Relaxed structures from a DFT study of the intrinsic stacking fault on (111) in a random zinc-blende Ga0.25Al0.75Sb alloy

They can include metastable forms and reference structures, such as a clean host or a free molecule. Learned potentials proposed many of the starting structures, and made any amorphous part.

The alloy (54 Al, 18 Ga and 72 Sb atoms), relaxed in r2SCAN:
144
Lattice="13.0839 -7.554 0 0 15.108 0 0 -2.518 21.3991" pbc="T T T"
Ga 10.897 -6.298 0.445
Al 4.362 -2.534 0.443
Al 8.723 -2.528 0.437
Al 2.177 1.26 0.434
Al 6.541 1.26 0.432
Al 10.906 1.261 0.439
Al 0.003 5.035 0.438
Al 4.364 5.043 0.439
Al 8.721 5.049 0.447
Al 13.078 5.038 0.443
Ga 2.19 8.814 0.446
Ga 6.539 8.81 0.45
Sb 10.905 -6.3 3.107
Sb 4.36 -2.53 3.116
Sb 8.724 -2.519 3.109
Sb 2.189 1.262 3.109
Sb 6.541 1.259 3.108
Sb 10.899 1.264 3.112
Sb 0.007 5.038 3.11
Sb 4.371 5.042 3.111
Sb 13.071 5.046 3.114
Sb 8.717 5.051 3.12
Sb 2.185 8.821 3.107
Sb 6.533 8.809 3.11
Al 8.72 -5.042 3.996
Al 2.178 -1.26 4.001
Al 6.541 -1.263 4.002
Al 10.905 -1.258 3.999
Al 0.006 2.517 4
Al 4.367 2.526 4.006
Al 8.716 2.527 4.005
Al 13.082 2.525 3.998
Al 2.191 6.3 4.003
Ga 6.538 6.302 4.003
Ga 10.895 6.3 3.997
Ga 4.361 10.061 3.997
Sb 8.727 -5.043 6.67
Sb 2.185 -1.262 6.671
Sb 6.542 -1.262 6.674
Sb 10.903 -1.259 6.671
Sb 0.016 2.524 6.675
Sb 4.363 2.525 6.681
Sb 8.706 2.525 6.677
Sb 13.079 2.515 6.671
Sb 2.186 6.291 6.678
Sb 6.532 6.291 6.664
Sb 10.904 6.296 6.659
Sb 4.361 10.051 6.662
Al 6.54 -3.787 7.555
Al 10.909 -3.779 7.562
Al 0.003 0.001 7.557
Al 4.363 0.003 7.566
Al 8.722 0.004 7.566
Ga 2.193 3.784 7.565
Ga 6.533 3.789 7.562
Al 10.894 3.778 7.561
Ga 4.362 7.54 7.557
Al 8.72 7.544 7.557
Al 0 7.552 7.566
Al 2.182 11.323 7.555
Sb 6.544 -3.783 10.228
Sb 10.905 -3.784 10.233
Sb 0 -0.001 10.229
Sb 4.367 0.002 10.236
Sb 8.728 0.007 10.237
Sb 13.071 0.008 10.236
Sb 2.189 3.784 10.226
Sb 6.541 3.79 10.224
Sb 10.892 3.781 10.237
Sb 4.36 7.547 10.221
Sb 8.725 7.541 10.231
Sb 2.181 11.33 10.229
Al 10.903 -6.305 11.133
Al 4.364 -2.521 11.128
Al 8.725 -2.517 11.127
Al 2.182 1.261 11.125
Al 6.546 1.272 11.131
Ga 10.897 1.269 11.124
Al 0 5.039 11.126
Ga 4.367 5.038 11.111
Ga 8.713 5.034 11.126
Al 13.081 5.036 11.132
Al 2.178 8.81 11.122
Al 6.544 8.802 11.125
Sb 10.902 -6.307 13.818
Sb 4.368 -2.518 13.811
Sb 8.724 -2.518 13.81
Sb 2.169 1.252 13.81
Sb 6.539 1.275 13.815
Sb 10.903 1.266 13.798
Sb 0.001 5.031 13.809
Sb 4.365 5.029 13.792
Sb 8.711 5.04 13.801
Sb 2.186 8.815 13.805
Sb 6.553 8.809 13.81
Sb 0.003 12.601 13.815
Ga 13.081 -7.552 14.715
Al 6.548 -3.779 14.715
Al 10.902 -3.782 14.715
Al 4.356 0.003 14.712
Al 8.723 0.005 14.704
Al 2.184 3.769 14.706
Ga 6.54 3.789 14.7
Al 10.899 3.786 14.7
Al 4.37 7.547 14.699
Ga 8.724 7.546 14.702
Al 0.001 7.555 14.699
Al 2.186 11.336 14.713
Sb 6.54 -3.768 17.401
Sb 10.891 -3.77 17.4
Sb 0.008 0.008 17.385
Sb 4.352 -0.007 17.397
Sb 8.721 -0.01 17.388
Sb 2.18 3.764 17.391
Sb 6.541 3.776 17.377
Sb 10.904 3.778 17.385
Sb 0.001 7.555 17.383
Sb 4.36 7.55 17.382
Sb 8.722 7.555 17.374
Sb 2.194 11.335 17.398
Al 10.902 -6.296 18.277
Ga 4.364 -2.515 18.29
Ga 8.715 -2.516 18.287
Ga 2.182 1.253 18.282
Al 6.539 1.255 18.275
Al 10.901 1.256 18.28
Al 0.001 5.036 18.284
Al 4.36 5.033 18.28
Al 8.72 5.04 18.275
Al 2.183 8.81 18.282
Al 6.541 8.81 18.279
Al 0.004 12.595 18.278
Sb 4.359 -2.527 20.948
Sb 8.725 -2.523 20.945
Sb 2.183 1.261 20.943
Sb 6.544 1.266 20.948
Sb 10.906 -6.307 20.952
Sb 10.898 1.263 20.952
Sb 0.012 5.041 20.956
Sb 4.365 5.046 20.953
Sb 8.717 5.049 20.953
Sb 13.073 5.04 20.951
Sb 2.176 8.804 20.955
Sb 6.543 8.796 20.953

The alloy (54 Al, 18 Ga and 72 Sb atoms), relaxed in r2SCAN:
144
Lattice="13.0839 -7.554 0 0 15.108 0 2.1806 1.259 21.3994" pbc="T T T"
Al 8.724 -2.528 0.436
Al 13.087 -2.519 0.438
Al 2.179 1.259 0.435
Al 6.541 1.259 0.432
Al 10.906 1.261 0.439
Al 4.364 5.043 0.438
Al 8.72 5.048 0.447
Al 13.077 5.038 0.442
Ga 2.19 8.814 0.445
Ga 6.538 8.81 0.449
Ga 10.897 8.81 0.445
Al 4.362 12.576 0.442
Sb 8.722 -2.523 3.108
Sb 13.089 -2.519 3.111
Sb 2.188 1.258 3.11
Sb 6.539 1.255 3.108
Sb 10.897 1.261 3.112
Sb 4.37 5.039 3.111
Sb 8.715 5.049 3.12
Sb 13.069 5.043 3.114
Sb 2.183 8.818 3.107
Sb 6.531 8.806 3.11
Sb 10.903 8.805 3.107
Sb 4.358 12.575 3.116
Al 13.089 -5.04 4
Al 6.54 -1.266 4.002
Al 10.904 -1.26 3.999
Al 4.367 2.524 4.006
Al 8.714 2.525 4.005
Al 13.08 2.522 3.998
Al 2.19 6.298 4.003
Ga 6.537 6.3 4.002
Ga 10.894 6.298 3.997
Ga 4.36 10.059 3.996
Al 8.718 10.064 3.996
Al 2.176 13.845 4.001
Sb 13.102 -5.027 6.675
Sb 6.544 -1.26 6.674
Sb 10.905 -1.256 6.67
Sb 4.366 2.529 6.681
Sb 8.707 2.528 6.676
Sb 13.081 2.518 6.671
Sb 2.188 6.295 6.678
Sb 6.534 6.294 6.664
Sb 10.907 6.3 6.66
Sb 4.363 10.054 6.662
Sb 8.729 10.069 6.67
Sb 2.186 13.849 6.672
Al 10.911 -3.775 7.561
Al 4.364 0.006 7.565
Al 8.723 0.007 7.564
Al 13.085 0.001 7.567
Ga 2.195 3.786 7.563
Ga 6.534 3.792 7.564
Al 10.895 3.78 7.559
Ga 4.363 7.543 7.556
Al 8.721 7.547 7.555
Al 13.089 7.558 7.56
Al 2.184 11.325 7.555
Al 6.542 11.323 7.557
Sb 10.905 -3.782 10.232
Sb 4.365 0.001 10.234
Sb 8.728 0.005 10.235
Sb 13.071 0.005 10.238
Sb 2.186 3.785 10.224
Sb 6.54 3.79 10.227
Sb 10.891 3.778 10.236
Sb 4.359 7.546 10.22
Sb 8.724 7.54 10.23
Sb 13.084 7.554 10.233
Sb 2.181 11.327 10.228
Sb 6.545 11.324 10.23
Al 8.728 -2.518 11.13
Al 13.084 -2.517 11.131
Al 2.184 1.266 11.127
Al 6.546 1.268 11.126
Ga 10.897 1.266 11.124
Ga 4.361 5.038 11.111
Ga 8.715 5.035 11.127
Al 13.08 5.033 11.128
Al 2.177 8.808 11.124
Al 6.543 8.799 11.125
Al 10.899 8.808 11.131
Al 4.363 12.587 11.127
Sb 8.736 -2.521 13.813
Sb 13.084 -2.531 13.817
Sb 2.18 1.271 13.813
Sb 6.547 1.261 13.809
Sb 10.905 1.261 13.798
Sb 4.348 5.031 13.791
Sb 8.716 5.048 13.803
Sb 13.086 5.043 13.809
Sb 2.183 8.81 13.808
Sb 6.546 8.802 13.809
Sb 10.893 8.817 13.816
Sb 4.367 12.592 13.809
Ga 10.906 -3.783 14.709
Al 4.364 0.007 14.711
Al 8.73 0.002 14.709
Al 13.082 -0.004 14.708
Ga 2.182 3.78 14.707
Al 6.532 3.782 14.703
Al 10.901 3.781 14.698
Al 4.362 7.543 14.707
Ga 8.722 7.556 14.706
Al 13.081 7.564 14.711
Al 2.184 11.331 14.706
Al 6.552 11.325 14.704
Sb 10.904 -3.775 17.379
Sb 4.375 0.005 17.397
Sb 8.722 0.012 17.397
Sb 13.071 0.009 17.396
Sb 2.19 3.786 17.38
Sb 6.53 3.773 17.391
Sb 10.899 3.766 17.385
Sb 4.359 7.538 17.392
Sb 8.722 7.549 17.381
Sb 13.087 7.555 17.392
Sb 2.184 11.331 17.388
Sb 6.543 11.329 17.385
Al 8.723 -2.517 18.281
Al 13.085 -2.516 18.275
Al 2.187 1.267 18.279
Ga 6.545 1.265 18.286
Ga 10.896 1.261 18.286
Ga 4.362 5.029 18.283
Al 8.718 5.029 18.277
Al 13.081 5.031 18.28
Al 2.18 8.811 18.285
Al 6.54 8.809 18.278
Al 10.901 8.817 18.276
Al 4.365 12.589 18.285
Sb 6.54 1.251 20.945
Sb 10.906 1.255 20.944
Sb 4.364 5.037 20.943
Sb 8.725 5.042 20.949
Sb 8.724 -2.533 20.954
Sb 13.088 -2.53 20.951
Sb 2.171 1.265 20.952
Sb 13.078 5.04 20.951
Sb 2.193 8.818 20.957
Sb 6.546 8.823 20.952
Sb 10.898 8.827 20.954
Sb 4.357 12.582 20.957

The alloy (54 Al, 18 Ga and 72 Sb atoms), relaxed in r2SCAN:
144
Lattice="13.0839 -7.554 0 0 15.108 0 -2.1806 1.259 21.3992" pbc="T T T"
Al 8.723 -2.527 0.437
Al 2.178 1.26 0.435
Al 6.541 1.259 0.433
Al 10.906 1.261 0.439
Al 0.003 5.035 0.437
Al 4.363 5.043 0.439
Al 8.721 5.048 0.447
Ga 2.191 8.814 0.445
Ga 6.539 8.809 0.449
Ga 10.898 8.81 0.445
Al -0.006 12.591 0.443
Al 4.361 12.575 0.442
Sb 8.726 -2.522 3.109
Sb 2.191 1.259 3.109
Sb 6.543 1.255 3.108
Sb 10.901 1.261 3.112
Sb 0.009 5.035 3.11
Sb 4.373 5.039 3.111
Sb 8.719 5.048 3.12
Sb 2.187 8.818 3.107
Sb 6.535 8.806 3.11
Sb 10.907 8.805 3.107
Sb -0.011 12.597 3.114
Sb 4.362 12.575 3.116
Al 6.542 -1.266 4.002
Al 10.907 -1.26 3.999
Al 0.008 2.514 4.001
Al 4.369 2.524 4.006
Al 8.717 2.525 4.006
Al 2.192 6.298 4.003
Ga 6.54 6.299 4.002
Ga 10.897 6.298 3.998
Al -0.001 10.077 3.997
Ga 4.362 10.06 3.996
Al 8.721 10.063 3.995
Al 2.179 13.845 4.001
Sb 2.183 -1.259 6.672
Sb 6.541 -1.259 6.674
Sb 10.902 -1.255 6.67
Sb 0.014 2.528 6.675
Sb 4.362 2.529 6.68
Sb 8.703 2.528 6.677
Sb 2.184 6.294 6.678
Sb 6.531 6.294 6.665
Sb 10.902 6.3 6.661
Sb -0.006 10.072 6.67
Sb 4.359 10.055 6.661
Sb 8.725 10.069 6.669
Al 10.907 -3.775 7.56
Al 0.002 0.005 7.558
Al 4.361 0.005 7.564
Al 8.721 0.006 7.566
Ga 2.192 3.786 7.566
Ga 6.53 3.791 7.564
Al 10.892 3.78 7.558
Ga 4.36 7.543 7.554
Al 8.718 7.548 7.558
Al -0.001 7.555 7.567
Al 2.181 11.325 7.557
Al 6.539 11.324 7.556
Sb 10.904 -3.782 10.231
Sb 0 -0.001 10.23
Sb 4.367 -0.001 10.234
Sb 8.73 0.003 10.238
Sb 2.189 3.785 10.227
Sb 6.539 3.79 10.226
Sb 10.893 3.777 10.234
Sb 4.36 7.547 10.218
Sb 8.724 7.543 10.233
Sb -0.011 7.561 10.238
Sb 2.184 11.327 10.23
Sb 6.546 11.325 10.229
Al 4.367 -2.522 11.13
Al 8.726 -2.52 11.133
Al 2.185 1.262 11.123
Al 6.546 1.267 11.125
Ga 10.898 1.266 11.126
Al -0.002 5.038 11.127
Ga 4.364 5.043 11.115
Ga 8.716 5.032 11.12
Al 2.18 8.807 11.125
Al 6.538 8.803 11.126
Al 10.903 8.809 11.132
Al -0.002 12.587 11.127
Sb 10.902 -6.286 13.816
Sb 4.376 -2.52 13.814
Sb 8.723 -2.529 13.818
Sb 2.186 1.259 13.808
Sb 6.544 1.262 13.808
Sb 10.905 1.257 13.799
Sb -0.012 5.027 13.811
Sb 4.356 5.048 13.796
Sb 8.72 5.042 13.795
Sb 2.188 8.803 13.81
Sb 6.53 8.816 13.812
Sb 0.007 12.592 13.808
Ga 10.9 -3.777 14.715
Al 0.003 0.006 14.713
Al 4.367 0.001 14.714
Al 8.723 -0.002 14.71
Al 2.176 3.779 14.707
Al 6.539 3.784 14.698
Al 10.902 3.779 14.694
Al 0.001 7.546 14.705
Ga 4.363 7.554 14.706
Al 8.717 7.561 14.705
Al 2.191 11.325 14.705
Ga 6.546 11.325 14.709
Sb 6.543 -3.775 17.378
Sb 10.911 -3.769 17.385
Sb 0.013 0.004 17.398
Sb 4.36 0.01 17.4
Sb 8.712 0.01 17.396
Sb 2.171 3.77 17.394
Sb 6.538 3.768 17.385
Sb 10.904 3.778 17.381
Sb -0.003 7.541 17.391
Sb 4.36 7.548 17.381
Sb 8.723 7.553 17.388
Sb 2.181 11.33 17.386
Al 10.907 -6.29 18.279
Al 4.361 -2.519 18.282
Al 8.723 -2.515 18.277
Ga 2.183 1.263 18.288
Ga 6.535 1.262 18.284
Al 10.903 1.261 18.285
Ga 0.001 5.031 18.28
Al 4.357 5.029 18.279
Al 8.719 5.031 18.279
Al 2.179 8.81 18.278
Al 6.54 8.816 18.276
Al 0.001 12.588 18.283
Sb 2.178 1.251 20.947
Sb 6.544 1.255 20.943
Sb 0.003 5.038 20.941
Sb 10.892 -6.29 20.951
Sb 8.725 -2.529 20.952
Sb 10.915 1.265 20.957
Sb 4.363 5.042 20.95
Sb 8.717 5.04 20.951
Sb 2.184 8.822 20.952
Sb 6.537 8.826 20.954
Sb -0.005 12.581 20.955
Sb 4.362 12.575 20.955

The alloy (54 Al, 18 Ga and 72 Sb atoms), relaxed in r2SCAN:
144
Lattice="13.0839 -7.554 0 0 15.108 0 2.1806 1.259 21.3993" pbc="T T T"
Al 8.724 -2.531 0.44
Al 13.091 -2.519 0.442
Al 2.178 1.261 0.434
Al 6.541 1.257 0.435
Al 10.905 1.26 0.441
Al 4.365 5.047 0.444
Al 13.074 5.038 0.447
Al 8.719 5.05 0.449
Al 4.361 12.574 0.446
Ga 2.191 8.814 0.453
Ga 6.538 8.81 0.455
Ga 10.898 8.81 0.455
Sb 8.724 -2.521 3.112
Sb 13.093 -2.518 3.114
Sb 2.19 1.26 3.11
Sb 6.542 1.255 3.111
Sb 10.899 1.262 3.114
Sb 4.372 5.041 3.115
Sb 8.717 5.049 3.122
Sb 13.07 5.044 3.118
Sb 2.185 8.819 3.113
Sb 6.532 8.807 3.114
Sb 10.906 8.806 3.115
Sb 4.36 12.576 3.12
Al 13.092 -5.039 4.004
Al 6.541 -1.265 4.006
Al 10.906 -1.26 4.001
Al 4.368 2.524 4.008
Al 8.716 2.525 4.008
Al 13.08 2.523 4.002
Al 2.192 6.298 4.008
Ga 6.539 6.3 4.007
Ga 10.894 6.298 4.001
Ga 4.361 10.061 4
Al 8.719 10.064 3.999
Al 2.177 13.847 4.003
Sb 13.1 -5.028 6.678
Sb 6.539 -1.262 6.679
Sb 10.901 -1.257 6.672
Sb 4.362 2.527 6.683
Sb 8.704 2.524 6.68
Sb 13.077 2.515 6.675
Sb 2.185 6.293 6.683
Sb 6.532 6.292 6.668
Sb 10.903 6.297 6.664
Sb 4.359 10.052 6.665
Sb 8.725 10.066 6.672
Sb 2.182 13.847 6.674
Al 10.908 -3.777 7.561
Al 4.36 0.004 7.569
Al 8.72 0.004 7.569
Al 13.082 -0.002 7.571
Ga 2.194 3.785 7.568
Ga 6.532 3.789 7.565
Al 10.891 3.778 7.564
Ga 4.362 7.542 7.56
Al 8.719 7.546 7.56
Al 13.086 7.557 7.561
Al 2.18 11.323 7.558
Al 6.539 11.321 7.559
Sb 10.908 -3.778 10.232
Sb 4.366 0.002 10.239
Sb 8.731 0.004 10.242
Sb 13.073 0.008 10.242
Sb 2.194 3.788 10.229
Sb 6.543 3.79 10.228
Sb 10.892 3.778 10.24
Sb 4.363 7.549 10.224
Sb 8.729 7.541 10.235
Sb 13.086 7.555 10.234
Sb 2.182 11.329 10.231
Sb 6.545 11.325 10.233
Al 8.726 -2.521 11.127
Al 13.087 -2.516 11.125
Al 2.183 1.267 11.124
Al 6.547 1.268 11.123
Ga 10.898 1.267 11.125
Ga 4.371 5.043 11.111
Ga 8.715 5.033 11.125
Al 13.081 5.033 11.126
Al 2.179 8.809 11.122
Al 6.548 8.801 11.124
Al 10.905 8.812 11.126
Al 4.364 12.588 11.124
Sb 8.721 -2.53 13.8
Sb 13.09 -2.526 13.798
Sb 2.175 1.27 13.798
Sb 6.539 1.258 13.795
Sb 10.9 1.255 13.786
Sb 4.372 5.043 13.778
Sb 8.712 5.039 13.788
Sb 13.08 5.037 13.796
Sb 2.182 8.81 13.795
Sb 6.55 8.807 13.799
Sb 10.904 8.822 13.799
Sb 4.36 12.591 13.795
Ga 13.079 -5.035 14.688
Al 6.542 -1.262 14.694
Al 10.904 -1.266 14.69
Al 4.364 2.528 14.691
Al 8.719 2.517 14.687
Al 13.079 2.514 14.689
Al 2.19 6.29 14.69
Ga 6.541 6.294 14.681
Al 10.895 6.3 14.688
Al 4.365 10.07 14.692
Ga 8.724 10.066 14.687
Al 2.176 13.854 14.691
Sb 13.085 -5.034 17.361
Sb 10.91 -1.251 17.375
Sb 6.54 -1.247 17.378
Sb 4.374 2.525 17.378
Sb 8.724 2.507 17.376
Sb 13.074 2.508 17.375
Sb 2.197 6.287 17.376
Sb 6.536 6.29 17.359
Sb 10.895 6.295 17.37
Sb 4.357 10.078 17.373
Sb 8.72 10.075 17.359
Sb 2.177 13.85 17.374
Al 8.724 -2.513 18.269
Al 13.092 -2.519 18.27
Al 2.183 1.266 18.268
Ga 6.547 1.263 18.274
Ga 10.899 1.256 18.274
Ga 4.373 5.034 18.27
Al 8.716 5.03 18.268
Al 13.077 5.033 18.269
Al 2.183 8.809 18.275
Al 6.539 8.814 18.262
Al 10.901 8.819 18.265
Al 4.36 12.596 18.277
Sb 6.54 1.249 20.946
Sb 10.905 1.251 20.944
Sb 4.37 5.04 20.943
Sb 8.723 -2.535 20.954
Sb 13.091 -2.531 20.956
Sb 2.168 1.264 20.953
Sb 8.723 5.041 20.951
Sb 13.075 5.04 20.952
Sb 2.194 8.819 20.959
Sb 6.545 8.826 20.95
Sb 10.899 8.829 20.955
Sb 4.354 12.582 20.96

The alloy (54 Al, 18 Ga and 72 Sb atoms), relaxed in r2SCAN:
144
Lattice="13.0839 -7.554 0 0 15.108 0 -2.1806 1.259 21.3991" pbc="T T T"
Al 8.724 -2.53 0.441
Al 2.177 1.259 0.434
Al 6.541 1.257 0.434
Al 10.905 1.261 0.439
Al 0.007 5.034 0.441
Al 4.365 5.045 0.442
Al -0.011 12.592 0.445
Al 4.358 12.576 0.446
Al 8.72 5.05 0.452
Ga 2.188 8.815 0.456
Ga 6.539 8.81 0.455
Ga 10.897 8.809 0.454
Sb 8.724 -2.521 3.113
Sb 2.19 1.259 3.11
Sb 6.541 1.255 3.11
Sb 10.898 1.262 3.113
Sb 0.009 5.036 3.113
Sb 4.372 5.04 3.115
Sb 8.717 5.049 3.125
Sb 2.184 8.82 3.115
Sb 6.533 8.807 3.114
Sb 10.905 8.805 3.114
Sb -0.015 12.598 3.116
Sb 4.359 12.577 3.12
Al 6.541 -1.265 4.006
Al 10.906 -1.259 4.001
Al 0.008 2.516 4.003
Al 4.368 2.524 4.008
Al 8.715 2.525 4.008
Al 2.192 6.298 4.008
Ga 6.539 6.3 4.007
Ga 10.895 6.298 4.002
Al -0.005 10.078 4.002
Ga 4.362 10.061 4
Al 8.72 10.065 3.999
Al 2.176 13.846 4.004
Sb 2.186 -1.26 6.674
Sb 6.543 -1.261 6.679
Sb 10.905 -1.257 6.672
Sb 0.019 2.526 6.678
Sb 4.366 2.526 6.683
Sb 8.707 2.524 6.68
Sb 2.189 6.293 6.682
Sb 6.535 6.292 6.668
Sb 10.907 6.297 6.664
Sb -0.004 10.069 6.675
Sb 4.363 10.052 6.665
Sb 8.729 10.066 6.672
Al 10.911 -3.777 7.561
Al 0.004 0.004 7.561
Al 4.363 0.004 7.569
Al 8.723 0.004 7.569
Ga 2.196 3.785 7.568
Ga 6.534 3.789 7.566
Al 10.893 3.778 7.564
Ga 4.364 7.542 7.56
Al 8.722 7.546 7.56
Al 0.001 7.552 7.571
Al 2.183 11.324 7.557
Al 6.541 11.321 7.559
Sb 10.903 -3.779 10.232
Sb -0.002 0.001 10.234
Sb 4.361 0.002 10.24
Sb 8.727 0.005 10.242
Sb 2.191 3.788 10.229
Sb 6.539 3.79 10.228
Sb 10.888 3.777 10.24
Sb 4.359 7.548 10.224
Sb 8.726 7.541 10.235
Sb -0.015 7.561 10.243
Sb 2.179 11.329 10.23
Sb 6.541 11.325 10.233
Al 10.902 -6.295 11.13
Al 8.723 -2.52 11.127
Al 2.179 1.267 11.124
Al 6.544 1.268 11.123
Ga 10.896 1.267 11.126
Al 0 5.037 11.124
Ga 4.368 5.042 11.113
Ga 8.712 5.034 11.124
Al 2.177 8.809 11.121
Al 6.545 8.801 11.123
Al -0.006 12.588 11.124
Al 4.36 12.588 11.126
Sb 10.908 -6.284 13.803
Sb 4.36 -2.516 13.797
Sb 8.722 -2.53 13.799
Sb 2.173 1.27 13.798
Sb 6.539 1.257 13.794
Sb 10.9 1.254 13.787
Sb 0.007 5.025 13.797
Sb 4.372 5.042 13.781
Sb 8.715 5.04 13.786
Sb 2.184 8.81 13.792
Sb 6.551 8.809 13.797
Sb -0.002 12.593 13.794
Al 2.177 -1.251 14.694
Al 6.544 -1.262 14.695
Al 10.908 -1.27 14.69
Ga 0 2.521 14.698
Al 4.361 2.523 14.69
Al 8.718 2.519 14.686
Al 2.186 6.291 14.689
Ga 6.544 6.297 14.676
Al 10.897 6.3 14.688
Al -0.001 10.071 14.683
Al 4.366 10.07 14.692
Ga 8.726 10.066 14.687
Sb 8.722 -5.034 17.36
Sb 6.547 -1.251 17.379
Sb 10.917 -1.266 17.375
Sb 2.178 -1.247 17.378
Sb 0.012 2.521 17.372
Sb 4.363 2.51 17.377
Sb 8.715 2.509 17.373
Sb 2.177 6.291 17.374
Sb 6.536 6.296 17.354
Sb 10.898 6.293 17.371
Sb -0.003 10.075 17.368
Sb 4.357 10.077 17.373
Al 10.903 -6.291 18.264
Al 4.361 -2.51 18.276
Al 8.73 -2.519 18.271
Ga 2.185 1.264 18.27
Ga 6.538 1.258 18.272
Al 10.906 1.256 18.274
Ga 0.008 5.03 18.268
Al 4.361 5.032 18.269
Al 8.712 5.033 18.264
Al 2.176 8.815 18.272
Al 6.541 8.816 18.263
Al -0.002 12.593 18.274
Sb 2.178 1.25 20.943
Sb 6.545 1.252 20.943
Sb 0.008 5.038 20.941
Sb 8.712 5.041 20.949
Sb 10.89 8.818 20.95
Sb 8.728 -2.531 20.956
Sb 10.916 1.264 20.958
Sb 4.365 5.042 20.951
Sb 2.182 8.827 20.957
Sb 6.538 8.827 20.954
Sb -0.009 12.581 20.958
Sb 4.36 12.576 20.959

The alloy (54 Al, 18 Ga and 72 Sb atoms), relaxed in r2SCAN:
144
Lattice="13.0839 -7.554 0 0 15.108 0 0 -2.518 21.3992" pbc="T T T"
Al 4.361 -2.535 0.445
Al 8.723 -2.531 0.439
Al 2.176 1.26 0.435
Al 6.542 1.255 0.435
Al 10.906 1.258 0.438
Al 0.006 5.035 0.441
Al 4.365 5.046 0.442
Al 13.074 5.036 0.449
Ga 10.896 -6.298 0.453
Al 8.72 5.049 0.451
Ga 2.19 8.814 0.454
Ga 6.538 8.812 0.458
Sb 10.905 -6.302 3.114
Sb 4.36 -2.533 3.119
Sb 8.724 -2.522 3.112
Sb 2.19 1.26 3.11
Sb 6.542 1.254 3.11
Sb 10.898 1.261 3.111
Sb 0.008 5.036 3.114
Sb 4.372 5.041 3.114
Sb 8.717 5.049 3.124
Sb 13.07 5.043 3.119
Sb 2.184 8.819 3.113
Sb 6.532 8.808 3.116
Al 8.72 -5.043 4
Al 2.177 -1.261 4.003
Al 6.541 -1.265 4.006
Al 10.906 -1.26 4
Al 0.008 2.516 4.003
Al 4.368 2.525 4.007
Al 8.716 2.525 4.008
Al 13.079 2.522 4.002
Al 2.192 6.298 4.008
Ga 6.539 6.3 4.007
Ga 10.895 6.298 4.002
Ga 4.36 10.061 4.002
Sb 8.727 -5.038 6.673
Sb 2.184 -1.257 6.674
Sb 6.541 -1.258 6.679
Sb 10.903 -1.254 6.672
Sb 0.018 2.529 6.678
Sb 4.364 2.53 6.682
Sb 8.706 2.527 6.68
Sb 13.078 2.518 6.675
Sb 2.187 6.296 6.683
Sb 6.533 6.295 6.668
Sb 10.904 6.3 6.664
Sb 4.36 10.056 6.665
Al 6.54 -3.784 7.559
Al 10.91 -3.774 7.561
Al 0.003 0.006 7.561
Al 4.362 0.007 7.569
Al 8.722 0.006 7.569
Ga 2.195 3.787 7.568
Ga 6.533 3.791 7.566
Al 10.893 3.781 7.564
Ga 4.363 7.544 7.56
Al 8.72 7.549 7.56
Al 0 7.554 7.571
Al 2.181 11.326 7.558
Sb 6.542 -3.786 10.233
Sb 10.906 -3.782 10.232
Sb -0.001 -0.003 10.234
Sb 4.364 -0.001 10.24
Sb 8.729 0.001 10.242
Sb 13.071 0.004 10.243
Sb 2.192 3.784 10.229
Sb 6.541 3.786 10.227
Sb 10.891 3.774 10.24
Sb 4.362 7.546 10.224
Sb 8.727 7.539 10.235
Sb 2.18 11.326 10.231
Al 10.903 -6.297 11.129
Al 4.362 -2.523 11.125
Al 8.725 -2.524 11.127
Al 2.18 1.264 11.123
Al 6.545 1.265 11.125
Ga 10.897 1.264 11.126
Al 0.002 5.034 11.126
Ga 4.37 5.04 11.111
Ga 8.714 5.031 11.122
Al 13.08 5.031 11.126
Al 2.179 8.807 11.12
Al 6.546 8.799 11.125
Sb 10.904 -6.283 13.803
Sb 4.359 -2.517 13.797
Sb 8.721 -2.531 13.799
Sb 2.172 1.269 13.797
Sb 6.539 1.256 13.796
Sb 10.901 1.255 13.787
Sb 0.005 5.025 13.798
Sb 4.372 5.043 13.778
Sb 8.714 5.042 13.783
Sb 2.185 8.813 13.792
Sb 6.551 8.811 13.8
Sb -0.001 12.594 13.797
Ga 8.726 -5.039 14.694
Ga 13.082 -5.036 14.695
Al 2.181 -1.251 14.697
Al 6.542 -1.267 14.696
Al 10.902 -1.269 14.689
Al 4.359 2.526 14.688
Al 8.719 2.521 14.682
Al 2.188 6.293 14.684
Ga 6.544 6.298 14.674
Al 10.897 6.302 14.687
Al -0.001 10.071 14.685
Al 4.365 10.073 14.697
Sb 8.727 -5.03 17.368
Sb 2.192 -1.255 17.382
Sb 6.542 -1.269 17.381
Sb 10.895 -1.267 17.375
Sb 0.012 2.512 17.369
Sb 4.356 2.517 17.374
Sb 8.718 2.52 17.368
Sb 13.08 2.518 17.37
Sb 2.183 6.299 17.368
Sb 6.539 6.297 17.352
Sb 10.901 6.294 17.369
Sb 4.358 10.085 17.379
Al 10.909 -6.296 18.267
Ga 4.365 -2.514 18.278
Ga 8.719 -2.523 18.268
Ga 2.186 1.258 18.268
Al 6.539 1.255 18.271
Al 10.896 1.256 18.269
Al 0.005 5.033 18.269
Al 4.361 5.04 18.268
Al 8.717 5.042 18.269
Al 2.179 8.816 18.275
Al 6.542 8.816 18.263
Al 0.001 12.593 18.272
Sb 4.358 -2.528 20.948
Sb 8.726 -2.528 20.94
Sb 2.187 1.263 20.942
Sb 10.909 -6.306 20.954
Sb 6.544 1.263 20.953
Sb 10.895 1.262 20.952
Sb 0.016 5.04 20.955
Sb 13.069 5.039 20.955
Sb 4.366 5.051 20.954
Sb 8.715 5.051 20.957
Sb 2.172 8.804 20.959
Sb 6.542 8.797 20.951
